Relaxed structures from a DFT study of one Rh atom on free-standing monolayer 1T-PtSe2 with one Pt vacancy

They can include metastable forms and reference structures, such as a clean host or a free molecule. Learned potentials proposed many of the starting structures, and made any amorphous part.

A slab (Pt15RhSe32, net moment 1 μB), relaxed in r2SCAN+rVV10:
48
Lattice="14.737 0 0 -7.3685 12.7626 0 0 0 17" pbc="T T F"
Se 12.863 1.083 6.549
Se 5.492 1.041 6.585
Se 9.226 1.046 6.599
Se 1.808 1.082 6.591
Se 0.007 4.228 6.636
Se 3.656 4.204 6.632
Se 11.037 4.176 6.603
Se -1.845 7.408 6.567
Se 1.848 7.415 6.601
Se 9.162 7.419 6.586
Se 5.555 7.457 6.638
Se -3.747 10.588 6.56
Se -0.003 10.603 6.576
Se 3.751 10.569 6.62
Se 7.385 4.186 6.652
Se 7.366 12.385 7.38
Pt 5.512 3.15 7.946
Pt 7.366 6.328 7.946
Pt 11.038 6.348 7.892
Pt -0.004 6.367 7.926
Pt 3.689 6.365 7.935
Pt -1.871 9.541 7.887
Pt 1.852 9.545 7.915
Pt -3.731 12.72 7.895
Pt -0.015 12.725 7.908
Pt 3.693 12.703 7.922
Pt 9.22 3.135 7.979
Pt -1.823 3.198 7.974
Pt 1.814 3.15 8.008
Pt 5.548 9.508 8.034
Pt 9.226 9.484 7.967
Se -1.862 5.332 9.25
Se -3.649 8.453 9.233
Se -0.019 8.496 9.24
Se -5.475 11.566 9.246
Se -1.897 11.669 9.201
Se 1.842 11.676 9.22
Se 3.674 2.062 9.273
Se 7.358 2.068 9.268
Se 1.826 5.309 9.283
Se 5.514 5.282 9.276
Se 9.228 5.282 9.266
Se 3.587 8.443 9.319
Se 7.39 8.461 9.268
Se 11.198 2.005 9.36
Se 5.262 11.551 9.46
Se -0.063 2.591 9.624
Rh 13.362 0.801 10.45

A slab (Pt15RhSe32, net moment 3 μB), relaxed in r2SCAN+rVV10:
48
Lattice="14.737 0 0 -7.3685 12.7626 0 0 0 17" pbc="T T F"
Se 2.008 1.116 6.535
Se 12.763 1.061 6.568
Se 5.549 1.035 6.68
Se 9.236 1.015 6.711
Se 0.002 4.227 6.65
Se 3.705 4.248 6.687
Se 7.385 4.249 6.706
Se 11.052 4.22 6.696
Se -1.853 7.408 6.696
Se 1.849 7.414 6.736
Se 5.509 7.425 6.691
Se -3.716 10.604 6.682
Se 0.024 10.592 6.71
Se 3.673 10.569 6.686
Se 9.193 7.489 6.751
Pt 5.615 9.59 7.791
Se 7.432 12.574 7.803
Pt 1.857 3.15 7.963
Pt 12.903 3.123 7.974
Pt 5.543 3.17 8.01
Pt 9.216 3.156 8.023
Pt -0.011 6.337 8.017
Pt 11.048 6.345 8.031
Pt 7.349 6.365 8.039
Pt -1.867 9.535 8.013
Pt -3.659 12.745 7.985
Pt 0.012 12.722 8.029
Pt 3.683 12.697 8.019
Pt 3.672 6.351 8.072
Pt 1.851 9.522 8.076
Pt -5.504 9.573 8.087
Se 0.021 1.999 9.198
Se 3.696 2.106 9.318
Se 7.372 2.094 9.345
Se 11.071 2.083 9.34
Se -1.834 5.237 9.33
Se 1.8 5.226 9.35
Se 7.304 8.546 9.302
Se -1.866 11.663 9.337
Se 5.526 5.291 9.364
Se 9.207 5.287 9.358
Se -3.596 8.43 9.409
Se -0.041 8.448 9.373
Se 5.506 11.537 9.356
Se -5.448 11.658 9.372
Se 1.868 11.656 9.37
Se 3.32 8.266 9.695
Rh 5.234 9.364 10.465

A slab (Pt15RhSe32, net moment 3 μB), relaxed in r2SCAN+rVV10:
48
Lattice="14.737 0 0 -7.3685 12.7626 0 0 0 17" pbc="T T F"
Se 9.228 1.04 6.449
Se 1.889 1.083 6.444
Se 12.852 1.084 6.438
Se 0.007 10.594 6.445
Se 5.488 1.031 6.471
Se 0.005 4.214 6.501
Se 3.686 4.201 6.475
Se 7.363 4.241 6.512
Se 11.058 4.201 6.468
Se -1.841 7.403 6.46
Se 1.854 7.402 6.463
Se 5.569 7.401 6.492
Se 9.176 7.394 6.483
Se -3.729 10.601 6.453
Se 3.747 10.598 6.455
Se 7.369 12.407 7.28
Pt 5.523 3.142 7.809
Pt 9.215 3.143 7.798
Pt -1.823 3.156 7.832
Pt 1.829 3.155 7.836
Pt 3.685 6.338 7.803
Pt 11.062 6.336 7.796
Pt 0.005 6.352 7.799
Pt -1.858 9.541 7.768
Pt 1.871 9.542 7.769
Pt 5.513 9.484 7.831
Pt 9.236 9.48 7.818
Pt -3.712 12.727 7.808
Pt 0.003 12.73 7.759
Pt 3.722 12.729 7.793
Pt 7.373 6.322 7.862
Se 7.374 2.071 9.121
Se 11.059 2.086 9.139
Se -1.829 5.278 9.127
Se 1.835 5.277 9.131
Se -3.616 8.442 9.138
Se 3.625 8.445 9.144
Se 0.005 8.485 9.111
Se -5.599 11.524 9.131
Se -1.864 11.667 9.092
Se 1.876 11.674 9.082
Se 3.678 2.086 9.154
Se 5.508 5.266 9.155
Se 9.24 5.266 9.15
Se 7.377 8.595 9.166
Se 5.601 11.531 9.156
Se 0.002 2.364 9.326
Rh 7.385 10.758 10.562

A slab (Pt15RhSe32, net moment 3 μB), relaxed in r2SCAN+rVV10:
48
Lattice="14.737 0 0 -7.3685 12.7626 0 0 0 17" pbc="T T F"
Se 12.499 1.168 6.895
Se 2.083 1.178 6.999
Se -3.666 10.561 7.15
Se 9.167 1.017 7.202
Se 5.574 1.051 7.171
Se -0.022 4.207 7.214
Se 3.7 4.236 7.175
Se 7.347 4.246 7.184
Se 11.031 4.225 7.181
Se -1.837 7.401 7.184
Se 1.841 7.41 7.217
Se 9.188 7.436 7.2
Se 5.536 7.466 7.236
Se 0.009 10.594 7.213
Se 3.71 10.587 7.264
Se -6.963 12.128 7.776
Pt -3.625 12.736 8.441
Pt 1.842 3.131 8.511
Pt 5.529 3.17 8.516
Pt 9.195 3.158 8.515
Pt -0.007 6.34 8.529
Pt 3.681 6.357 8.543
Pt 7.366 6.362 8.535
Pt 11.038 6.354 8.507
Pt -1.846 9.521 8.513
Pt -0.026 12.722 8.544
Pt 12.86 3.217 8.566
Pt -5.474 9.484 8.553
Pt 1.842 9.526 8.562
Pt 3.588 12.699 8.574
Pt 5.504 9.514 8.66
Rh 13.588 0.587 8.923
Se -5.547 11.676 9.656
Se 3.707 2.071 9.829
Se 1.821 5.236 9.849
Se 9.206 5.285 9.837
Se -1.889 11.638 9.85
Se 7.355 2.102 9.851
Se 11.017 2.102 9.888
Se -1.863 5.333 9.87
Se 5.524 5.291 9.858
Se -3.579 8.417 9.907
Se -0.022 8.447 9.878
Se 3.602 8.43 9.928
Se 7.403 8.493 9.86
Se 1.777 11.639 9.913
Se 0.011 2.358 10.055
Se 5.283 11.52 10.105

A slab (Pt15RhSe32, net moment 3 μB), relaxed in r2SCAN+rVV10:
48
Lattice="14.737 0 0 -7.3685 12.7626 0 0 0 17" pbc="T T F"
Se 2.058 1.122 6.97
Se 12.675 1.122 6.971
Se 5.552 1.069 7.111
Se 9.181 1.069 7.111
Se -0.002 4.188 7.107
Se 3.711 4.213 7.115
Se 11.021 4.213 7.115
Se -0.002 10.612 7.126
Se 7.366 4.324 7.225
Se -1.836 7.386 7.153
Se 1.832 7.386 7.153
Se -3.705 10.541 7.202
Se 3.701 10.541 7.202
Se 7.366 12.409 7.16
Se 5.535 7.489 7.279
Se 9.198 7.488 7.279
Pt 1.833 3.115 8.428
Pt 12.9 3.115 8.428
Pt -3.667 12.738 8.436
Pt 3.663 12.738 8.436
Pt 5.537 3.18 8.483
Pt 9.196 3.18 8.483
Pt -0.002 6.303 8.468
Pt 3.657 6.315 8.494
Pt 11.075 6.315 8.494
Pt -1.82 9.511 8.483
Pt 1.816 9.511 8.483
Pt -0.002 12.732 8.463
Pt 7.366 6.416 8.577
Pt -5.351 9.481 8.726
Pt 5.347 9.481 8.727
Rh 7.366 11.191 9.024
Se 3.69 2.094 9.772
Se 7.366 2.095 9.812
Se 11.042 2.094 9.772
Se -1.813 5.197 9.788
Se 1.809 5.197 9.788
Se 5.503 5.295 9.849
Se 9.23 5.295 9.849
Se -0.002 8.426 9.809
Se -1.848 11.669 9.775
Se 1.844 11.67 9.775
Se -0.002 2.279 9.873
Se -3.469 8.329 9.927
Se 3.465 8.329 9.927
Se 7.366 8.635 10.03
Se -5.22 11.589 9.993
Se 5.216 11.589 9.993

A slab (Pt15RhSe32, net moment 3 μB), relaxed in r2SCAN+rVV10:
48
Lattice="14.737 0 0 -7.3685 12.7626 0 0 0 17" pbc="T T F"
Se 5.511 1.017 7.147
Se 9.222 1.017 7.148
Se 1.962 1.102 7.061
Se 12.772 1.101 7.061
Se -0.002 4.208 7.13
Se 3.689 4.196 7.118
Se 11.044 4.195 7.118
Se -1.846 7.404 7.115
Se 1.842 7.404 7.115
Rh 7.366 10.431 7.103
Se -0.002 10.609 7.119
Se 7.367 4.22 7.153
Se 5.574 7.46 7.16
Se 9.159 7.46 7.16
Se -3.753 10.588 7.152
Se 3.748 10.588 7.153
Se 7.366 12.391 8.213
Pt -0.002 6.341 8.45
Pt 3.681 6.342 8.443
Pt 11.051 6.342 8.443
Pt -1.854 9.531 8.441
Pt 1.849 9.531 8.441
Pt 1.831 3.146 8.47
Pt 5.522 3.147 8.471
Pt 9.211 3.147 8.471
Pt 12.902 3.145 8.47
Pt 7.366 6.344 8.497
Pt -3.697 12.723 8.471
Pt -0.002 12.719 8.47
Pt 3.693 12.722 8.472
Pt 5.513 9.519 8.572
Pt 9.219 9.519 8.572
Se 3.679 2.086 9.8
Se 7.366 2.083 9.798
Se 11.054 2.086 9.8
Se -1.854 5.289 9.769
Se 1.85 5.289 9.769
Se 5.51 5.278 9.792
Se 9.223 5.278 9.792
Se -3.602 8.421 9.833
Se 3.598 8.421 9.833
Se -0.002 8.475 9.759
Se -1.864 11.645 9.787
Se 1.86 11.645 9.787
Se -0.002 2.374 9.939
Se 7.366 8.464 9.859
Se -5.447 11.603 9.871
Se 5.442 11.602 9.873

A slab (Pt15RhSe32, net moment 3 μB), relaxed in r2SCAN+rVV10:
48
Lattice="14.737 0 0 -7.3685 12.7626 0 0 0 17" pbc="T T F"
Se 2.115 1.141 6.91
Se 12.618 1.141 6.91
Se 5.542 1.081 7.093
Se 9.19 1.081 7.093
Se -0.002 4.158 7.14
Se 7.366 12.439 7.136
Se 3.691 4.249 7.183
Se 11.042 4.249 7.183
Se 7.366 4.283 7.214
Se -1.852 7.382 7.199
Se 1.848 7.382 7.199
Se -3.77 10.55 7.23
Se -0.002 10.576 7.157
Se 3.766 10.55 7.23
Se 5.558 7.5 7.326
Se 9.174 7.5 7.326
Pt 1.835 3.062 8.439
Pt 12.898 3.062 8.439
Pt -3.648 12.732 8.448
Pt 3.643 12.732 8.448
Pt 5.527 3.173 8.497
Pt 9.206 3.173 8.497
Pt -0.002 6.289 8.491
Pt -1.853 9.518 8.506
Pt 1.849 9.518 8.506
Pt -0.002 12.727 8.454
Pt 3.673 6.342 8.565
Pt 11.06 6.341 8.565
Pt 7.366 6.376 8.623
Pt 5.514 9.552 8.753
Pt 9.218 9.552 8.752
Rh 7.367 12.233 9.41
Se -0.002 1.891 9.801
Se 3.691 2.074 9.795
Se 7.366 2.083 9.795
Se 11.041 2.074 9.795
Se -1.803 5.164 9.819
Se 1.799 5.164 9.82
Se -0.002 8.431 9.824
Se -1.844 11.68 9.778
Se 1.84 11.68 9.778
Se 5.511 5.265 9.89
Se 9.221 5.266 9.889
Se -3.587 8.432 9.922
Se 3.582 8.432 9.922
Se 7.366 8.499 10.018
Se -5.181 11.608 10.09
Se 5.177 11.609 10.089

A slab (Pt15RhSe32, net moment 3 μB), relaxed in r2SCAN+rVV10:
48
Lattice="14.737 0 0 -7.3685 12.7626 0 0 0 17" pbc="T T F"
Se 12.837 1.038 7.126
Se 1.793 1.103 7.184
Se 5.487 1.085 7.175
Se 9.156 1.077 7.153
Se -0.011 4.242 7.183
Se 11.045 4.239 7.175
Se 3.668 4.276 7.182
Se 7.348 4.273 7.18
Se -1.866 7.443 7.169
Se 1.815 7.449 7.176
Se 5.512 7.461 7.176
Se 9.195 7.452 7.179
Se -0.039 10.647 7.165
Se 3.649 10.638 7.161
Se -3.724 10.661 7.173
Se 7.341 10.686 7.192
Pt 3.639 0.022 8.506
Pt 7.327 0.01 8.495
Pt 11.01 0.006 8.47
Rh 14.671 0.083 8.497
Pt 1.831 3.213 8.531
Pt 5.507 3.209 8.508
Pt 9.193 3.195 8.495
Pt 12.899 3.151 8.501
Pt -0.023 6.382 8.505
Pt 3.668 6.406 8.506
Pt 7.351 6.402 8.509
Pt 11.04 6.371 8.5
Pt -1.879 9.581 8.491
Pt 1.809 9.582 8.492
Pt 5.503 9.607 8.494
Pt 9.173 9.604 8.499
Se 3.673 2.142 9.839
Se 7.351 2.137 9.824
Se 11.04 2.115 9.818
Se -1.854 5.301 9.826
Se 5.508 5.342 9.835
Se 9.196 5.322 9.831
Se 1.829 5.356 9.848
Se -3.711 8.51 9.82
Se -0.034 8.519 9.82
Se 3.658 8.537 9.825
Se 7.339 8.54 9.826
Se -5.585 11.732 9.806
Se -1.877 11.703 9.824
Se 1.803 11.708 9.818
Se 5.49 11.747 9.814
Se 0.023 2.147 9.873

A slab (Pt15RhSe32, net moment 3 μB), relaxed in r2SCAN+rVV10:
48
Lattice="14.737 0 0 -7.3685 12.7626 0 0 0 17" pbc="T T F"
Se 9.16 7.349 6.55
Se 5.556 7.351 6.55
Se -1.853 7.399 6.608
Se 1.83 7.399 6.607
Se 5.483 0.989 6.711
Se 9.232 0.989 6.711
Se 3.661 4.145 6.679
Se 7.358 4.132 6.656
Se 11.054 4.146 6.68
Se -0.011 4.216 6.727
Se -3.747 10.609 6.657
Se -0.011 10.59 6.66
Se 3.726 10.609 6.658
Se 1.677 0.954 6.962
Se 13.037 0.954 6.961
Pt 3.692 6.341 7.924
Pt 7.358 6.285 7.929
Pt 11.023 6.341 7.926
Pt 5.508 3.11 8.019
Pt 9.207 3.11 8.02
Pt -0.011 6.374 7.981
Pt -1.873 9.525 7.958
Pt 1.851 9.524 7.958
Pt 5.52 9.453 7.953
Pt 9.196 9.453 7.951
Pt -0.011 12.693 8.012
Pt 1.823 3.193 8.115
Pt 12.891 3.193 8.115
Pt -3.719 12.683 8.079
Pt 3.697 12.683 8.08
Rh 7.357 12.45 8.295
Se -3.69 8.43 9.248
Se 3.669 8.43 9.247
Se 7.358 8.41 9.228
Se 7.357 2.057 9.342
Se 5.514 5.273 9.284
Se 9.2 5.273 9.285
Se -1.894 5.399 9.33
Se 1.873 5.4 9.329
Se -0.011 8.488 9.29
Se -1.843 11.615 9.334
Se 1.82 11.614 9.334
Se 3.665 2.069 9.4
Se 11.05 2.068 9.4
Se -5.44 11.419 9.395
Se 5.417 11.419 9.396
Se -0.011 2.855 9.753
Se -0.011 0.68 10.45

A slab (Pt15Se32), relaxed in r2SCAN+rVV10:
47
Lattice="14.737 0 0 -7.3685 12.7626 0 0 0 17" pbc="T T F"
Se 1.997 1.132 6.846
Se 12.738 1.132 6.846
Se 5.487 1.009 6.917
Se 9.248 1.009 6.917
Se -0.001 4.202 6.914
Se 3.661 4.197 6.925
Se 7.367 4.2 6.917
Se 11.074 4.197 6.925
Se -1.857 7.401 6.861
Se 1.855 7.401 6.861
Se 5.557 7.451 6.943
Se 9.178 7.451 6.943
Se -3.77 10.596 6.896
Se -0.001 10.607 6.864
Se 3.768 10.596 6.897
Pt 5.516 3.139 8.236
Pt 9.219 3.139 8.236
Pt 3.69 6.346 8.215
Pt 11.045 6.346 8.215
Pt -0.001 6.358 8.196
Pt -1.868 9.537 8.173
Pt 1.866 9.537 8.173
Pt -0.001 12.724 8.209
Pt 1.834 3.152 8.277
Pt 12.902 3.153 8.277
Pt 7.368 6.332 8.255
Pt 5.551 9.497 8.317
Pt 9.184 9.497 8.317
Pt -3.717 12.718 8.254
Pt 3.715 12.718 8.254
Se 7.368 2.074 9.548
Se -0.001 8.486 9.505
Se 3.684 2.08 9.584
Se 11.052 2.08 9.584
Se -1.833 5.33 9.563
Se 1.831 5.33 9.563
Se 5.515 5.27 9.562
Se 9.221 5.27 9.561
Se -3.591 8.449 9.58
Se 3.59 8.449 9.581
Se 7.368 8.454 9.599
Se -1.839 11.623 9.553
Se 1.837 11.623 9.553
Se -5.28 11.49 9.695
Se 5.278 11.49 9.696
Se -0.001 2.444 9.755
Se -0.001 0.009 10.154
